Relaxed structures: Fm-3m NiSi2(110) on Fm-3m GeTe(100)

5 cells of NiSi2(110) on 6 of GeTe(100), with [1-11] along [01-3]; the film is strained by +4.9% and −1.1% in the plane and −1.3% along its normal. The learned potential PET-MAD placed the film on the substrate, for up to three pairs of terminations. DFT then relaxed up to 6 Å on each side of the interface, with the rest of the substrate held and the rest of the film rigid, and the same atoms of each slab alone.

The strained slab of Fm-3m NiSi2(110) alone (35 Ni and 70 Si atoms), relaxed in r2SCAN+rVV10:
105
Lattice="4.2036 8.4071 0 -8.4071 8.4071 0 0 0 25.6" pbc="T T F"
Si -0.66 3.31 7.156
Si -1.855 5.61 7.156
Si -6.545 6.673 7.156
Si 1.508 7.292 7.156
Si -3.182 8.354 7.156
Si -7.74 8.973 7.156
Si 0.181 10.035 7.156
Si -4.377 10.655 7.156
Si -1.014 12.336 7.156
Si -5.704 13.398 7.156
Ni -4.2 6.141 7.264
Ni -0.837 7.823 7.264
Ni 2.526 9.504 7.264
Ni -6.722 11.186 7.264
Ni -3.359 12.867 7.264
Si -2.32 2.356 9.013
Si 1.043 4.038 9.013
Si -3.558 4.882 9.013
Si -0.195 6.563 9.013
Si -4.842 7.401 9.013
Si 3.167 8.245 9.013
Si -1.479 9.082 9.013
Si -6.08 9.926 9.013
Si -2.717 11.608 9.013
Si -4.001 14.126 9.013
Ni -1.257 4.46 9.167
Ni 2.105 6.141 9.167
Ni -7.142 7.822 9.167
Ni -3.78 9.504 9.167
Ni -0.417 11.185 9.167
Si -0.621 3.192 10.942
Si -1.896 5.726 10.942
Ni -4.201 6.14 10.936
Si -6.505 6.554 10.942
Si 1.467 7.408 10.942
Ni -0.838 7.822 10.936
Si -3.143 8.236 10.942
Si -7.781 9.089 10.942
Ni 2.525 9.503 10.936
Si 0.22 9.917 10.942
Si -4.418 10.771 10.942
Ni -6.723 11.185 10.936
Si -1.056 12.452 10.942
Ni -3.36 12.866 10.936
Si -5.665 13.28 10.942
Si -2.31 2.356 12.803
Si 1.053 4.038 12.803
Ni -1.259 4.458 12.803
Si -3.571 4.878 12.803
Ni 2.104 6.139 12.803
Si -0.208 6.56 12.803
Si -4.832 7.401 12.803
Ni -7.144 7.821 12.803
Si 3.155 8.241 12.803
Si -1.469 9.082 12.803
Ni -3.781 9.502 12.803
Si -6.093 9.923 12.803
Ni -0.418 11.184 12.803
Si -2.731 11.604 12.803
Si -3.991 14.126 12.803
Si -0.617 3.176 14.657
Si -1.901 5.744 14.655
Ni -4.201 6.141 14.665
Si -6.502 6.539 14.657
Si 1.462 7.425 14.655
Ni -0.838 7.822 14.665
Si -3.139 8.22 14.657
Si -7.785 9.107 14.655
Ni 2.525 9.504 14.665
Si 0.224 9.901 14.657
Si -4.423 10.788 14.655
Ni -6.723 11.185 14.665
Si -1.06 12.469 14.655
Ni -3.361 12.867 14.665
Si -5.661 13.264 14.657
Ni -1.258 4.462 16.415
Ni 2.105 6.143 16.415
Ni -7.143 7.824 16.415
Ni -3.78 9.506 16.415
Ni -0.417 11.187 16.415
Si -2.316 2.376 16.578
Si 1.047 4.058 16.578
Si -3.564 4.868 16.578
Si -0.201 6.549 16.578
Si -4.838 7.42 16.578
Si 3.162 8.231 16.578
Si -1.475 9.102 16.578
Si -6.086 9.912 16.578
Si -2.723 11.594 16.578
Si -3.997 14.146 16.578
Ni -4.2 6.145 18.32
Ni -0.837 7.826 18.32
Ni 2.526 9.508 18.32
Ni -6.722 11.189 18.32
Ni -3.359 12.871 18.32
Si -0.674 3.3 18.439
Si -1.839 5.628 18.44
Si -6.559 6.663 18.439
Si 1.524 7.309 18.44
Si -3.196 8.344 18.439
Si -7.724 8.991 18.44
Si 0.166 10.025 18.439
Si -4.362 10.672 18.44
Si -0.999 12.354 18.44
Si -5.719 13.388 18.439
